Relaxed surfaces of TlBO3 (P6322)

Miller indices refer to the conventional cell with roughly a = 4.9 Å, c = 5.4 Å. A slab's termination, or an adsorbate's site, needn't be the most stable one. Unless it was free, the lattice is the bulk crystal's, which may come from another functional.

A (10-12) slab (10 B, 30 O and 10 Tl atoms), relaxed in r2SCAN+rVV10:
50
Lattice="4.9114 0 0 0 10.1477 0 0 0 24.9753" pbc="T T F"
O 1.828 7.745 7.238
O 0.723 2.521 7.251
O 3.614 1.336 7.464
Tl 2.677 9.586 7.622
B 0.094 1.397 7.705
B 2.545 6.684 7.807
O 3.877 6.831 7.962
O 1.803 5.58 8.241
Tl 2.335 3.377 8.306
O 0.697 0.363 8.376
O 4.137 3.926 9.364
Tl 0.032 6.129 9.654
O 3.135 9.159 9.745
B 4.777 2.946 10.114
O 1.232 3.023 10.246
O 1.109 8.047 10.216
B 2.482 8.062 10.268
Tl 0.07 10.004 10.58
O 4.055 1.94 10.687
O 3.168 7.035 10.853
O 0.642 5.466 11.75
O 1.735 0.474 11.898
Tl 2.384 2.6 12.147
O 3.489 4.524 12.488
B 4.866 4.524 12.488
B 2.459 9.598 12.488
O 3.82 9.598 12.488
Tl 2.384 6.449 12.828
O 1.735 8.575 13.077
O 0.642 3.583 13.226
O 3.168 2.014 14.122
O 4.055 7.109 14.288
Tl 0.07 9.193 14.396
B 2.482 0.987 14.707
O 1.232 6.026 14.729
O 1.109 1.001 14.759
B 4.777 6.103 14.862
O 3.135 10.037 15.23
Tl 0.032 2.92 15.322
O 4.137 5.123 15.611
O 0.697 8.686 16.599
O 1.803 3.469 16.734
Tl 2.335 5.672 16.669
O 3.877 2.218 17.014
B 2.545 2.365 17.168
B 0.094 7.652 17.271
Tl 2.677 9.611 17.353
O 3.614 7.713 17.511
O 1.828 1.304 17.737
O 0.723 6.528 17.724

A (10-10) slab (6 B, 18 O and 6 Tl atoms), relaxed in r2SCAN+rVV10:
30
Lattice="4.9114 0 0 0 5.5325 0 0 0 25.7425" pbc="T T F"
O 3.259 2.967 7.353
O 1.653 5.332 7.353
Tl 0 4.149 7.572
O 3.628 0.256 8.578
O 1.283 2.51 8.578
B 2.626 2.773 8.559
B 2.285 5.526 8.559
O 3.34 2.937 9.748
O 1.571 5.361 9.748
Tl 0 1.383 10.055
Tl 2.456 4.149 11.439
O 4.194 0.009 11.682
O 0.717 2.757 11.682
O 1.352 0 12.871
B 4.889 0 12.871
B 0.023 2.766 12.871
O 3.559 2.766 12.871
O 0.717 2.776 14.06
O 4.194 5.523 14.06
Tl 2.456 1.383 14.303
Tl 0 4.149 15.687
O 1.571 0.171 15.994
O 3.34 2.595 15.994
B 2.285 0.007 17.184
B 2.626 2.759 17.184
O 1.283 3.022 17.165
O 3.628 5.276 17.165
Tl 0 1.383 18.17
O 1.653 0.201 18.389
O 3.259 2.566 18.389

A (10-12) slab (16 B, 48 O and 16 Tl atoms), relaxed in r2SCAN+rVV10 with the first 26 atoms held:
80
Lattice="4.9114 0 0 0 10.1477 0 0 0 31.9322" pbc="T T F"
Tl 2.456 6.467 12.874
O 0.688 3.526 13.137
O 1.768 8.599 13.137
O 3.144 1.958 14.157
O 4.223 7.032 14.157
Tl 0 9.164 14.42
O 1.08 0.959 14.807
B 2.456 0.959 14.807
B 0 6.033 14.807
O 1.376 6.033 14.807
Tl 0 2.901 15.193
O 4.223 5.034 15.456
O 3.144 10.108 15.456
O 1.768 3.466 16.476
O 0.688 8.54 16.476
Tl 2.456 5.598 16.739
B 2.456 2.467 17.126
O 3.832 2.467 17.126
B 0 7.541 17.126
O 3.535 7.541 17.126
Tl 2.456 9.483 17.512
O 1.768 1.468 17.775
O 0.688 6.542 17.775
O 3.144 4.974 18.795
O 4.223 10.048 18.795
Tl 0 2.033 19.058
O 0.776 2.501 7.222
O 1.877 7.744 7.259
O 3.665 1.325 7.444
Tl 2.729 9.583 7.634
B 0.144 1.382 7.686
B 2.589 6.688 7.838
O 3.92 6.85 8.01
Tl 2.37 3.372 8.286
O 1.85 5.58 8.262
O 0.741 0.352 8.368
O 4.178 3.913 9.333
Tl 0.075 6.123 9.683
O 3.165 9.183 9.777
B 4.815 2.926 10.074
O 1.266 2.997 10.213
O 1.154 8.051 10.248
B 2.527 8.079 10.306
O 4.086 1.917 10.642
Tl 0.111 9.996 10.586
O 3.227 7.071 10.904
O 0.723 5.463 11.74
O 1.745 0.484 11.919
Tl 2.455 2.582 12.112
B 0.015 4.494 12.421
O 3.55 4.497 12.394
B 2.466 9.62 12.536
O 3.832 9.665 12.547
B 0.01 9.027 19.396
O 1.376 8.982 19.385
O 1.094 4.003 19.538
B 2.471 4.005 19.511
Tl 4.911 5.918 19.82
O 4.201 8.016 20.013
O 3.179 3.036 20.192
O 0.771 1.429 21.029
O 1.63 6.583 21.29
Tl 2.566 8.651 21.346
B 0.071 0.42 21.626
O 3.61 0.449 21.684
O 3.721 5.503 21.719
B 2.359 5.574 21.858
Tl 2.531 2.377 22.249
O 0.709 9.464 22.155
O 1.722 4.587 22.599
Tl 4.826 5.128 23.646
O 3.197 8.148 23.564
O 4.306 2.919 23.67
O 1.465 1.65 23.922
B 0.134 1.812 24.094
B 2.6 7.118 24.246
Tl 0.273 9.064 24.299
O 1.209 7.175 24.488
O 4.333 0.756 24.673
O 3.232 5.998 24.71
